Relaxed point defects in FePt2 (I41/amd)

Each is one defect in a periodic cell, named by the atoms that it adds and removes. Nearby atoms may have rearranged, and its site needn't be the most stable one. Unless it was free, the lattice is the bulk crystal's, which may come from another functional.

One Fe vacancy (Fe35Pt72, net moment 142.9 μB), relaxed in r2SCAN:
107
Lattice="11.5773 0 0 -5.7886 -5.7886 11.6365 0 -23.1545 23.2731" pbc="T T T"
Pt 1.904 -1.913 1.971
Pt 5.789 -1.924 1.974
Pt 9.673 -1.913 1.971
Fe 3.861 -1.955 3.862
Fe 7.716 -1.955 3.862
Pt 3.853 -3.86 5.842
Pt 7.724 -3.86 5.842
Pt 0 -3.858 5.858
Pt 1.931 -7.705 7.793
Pt 5.789 -7.724 7.787
Pt 9.646 -7.705 7.793
Fe 0 -5.789 7.76
Fe 3.874 -5.789 7.775
Fe 7.703 -5.789 7.775
Fe 5.789 -9.637 9.693
Pt 0 -7.698 9.669
Pt 3.859 -7.718 9.668
Pt 7.718 -7.718 9.668
Fe -1.968 -5.789 9.724
Fe 1.968 -5.789 9.724
Fe 5.789 -5.789 9.691
Pt -1.933 -7.717 11.615
Pt 1.933 -7.717 11.615
Pt 5.789 -7.713 11.609
Pt 0 -9.645 11.674
Pt 3.858 -9.646 11.665
Pt 7.719 -9.646 11.665
Fe 5.789 -9.649 13.549
Pt 0 -11.577 13.61
Pt 3.865 -11.577 13.609
Pt 7.712 -11.577 13.609
Fe -1.951 -9.61 13.609
Fe 1.951 -9.61 13.609
Fe 1.928 -15.411 15.498
Fe 9.65 -15.411 15.498
Pt 0 -13.501 15.485
Pt 3.898 -13.518 15.481
Pt 7.679 -13.518 15.481
Fe -1.944 -11.577 15.501
Fe 1.944 -11.577 15.501
Fe 5.789 -11.577 15.503
Pt 0 -9.653 15.485
Pt -3.898 -9.637 15.481
Pt 3.898 -9.637 15.481
Pt 0 -15.435 17.425
Pt 3.863 -15.435 17.427
Pt 7.714 -15.435 17.427
Pt -3.864 -11.577 17.421
Pt 0 -11.577 17.424
Pt 3.864 -11.577 17.421
Pt 1.93 -17.366 17.492
Pt 9.648 -17.366 17.492
Pt -1.935 -13.506 17.479
Pt 1.935 -13.506 17.479
Pt 5.789 -13.507 17.494
Fe 1.937 -19.293 19.409
Fe 5.789 -19.302 19.423
Fe 9.64 -19.293 19.409
Pt 0 -17.366 19.426
Pt 3.87 -17.366 19.422
Pt 7.708 -17.366 19.422
Fe -1.937 -15.439 19.409
Fe 1.937 -15.439 19.409
Fe 5.789 -15.429 19.423
Fe 0 -19.306 21.33
Fe 3.866 -19.295 21.32
Fe 7.711 -19.295 21.32
Pt -1.932 -17.366 21.3
Pt 1.932 -17.366 21.3
Pt 5.789 -17.366 21.31
Fe -3.866 -15.437 21.32
Fe 3.866 -15.437 21.32
Pt 0 -21.23 23.245
Pt -3.86 -17.366 23.249
Pt 0 -17.366 23.24
Pt 3.86 -17.366 23.249
Pt 1.91 -23.155 23.31
Pt 5.789 -23.155 23.308
Pt 9.667 -23.155 23.31
Pt 3.855 -21.226 23.251
Pt 7.722 -21.226 23.251
Pt -1.931 -19.297 23.301
Pt 1.931 -19.297 23.301
Pt 5.789 -19.298 23.31
Fe 3.839 -23.155 25.211
Fe 7.739 -23.155 25.211
Pt -1.904 -21.241 25.244
Pt 1.904 -21.241 25.244
Pt 5.789 -21.231 25.247
Fe -3.838 -19.333 25.245
Fe 0 -19.294 25.186
Fe 3.838 -19.333 25.245
Fe 0 -24.993 27.113
Pt -1.957 -23.155 27.117
Pt 1.957 -23.155 27.117
Pt 5.789 -23.155 27.122
Fe 0 -21.316 27.113
Pt -1.925 -25.085 29.064
Pt 1.925 -25.085 29.064
Pt 5.789 -25.086 29.062
Pt 0 -23.155 29.09
Pt -1.931 -27.027 31.066
Pt 1.931 -27.027 31.066
Pt 5.789 -27.008 31.06
Pt -3.859 -27.014 32.941
Pt 0 -27.034 32.942
Pt 3.859 -27.014 32.941
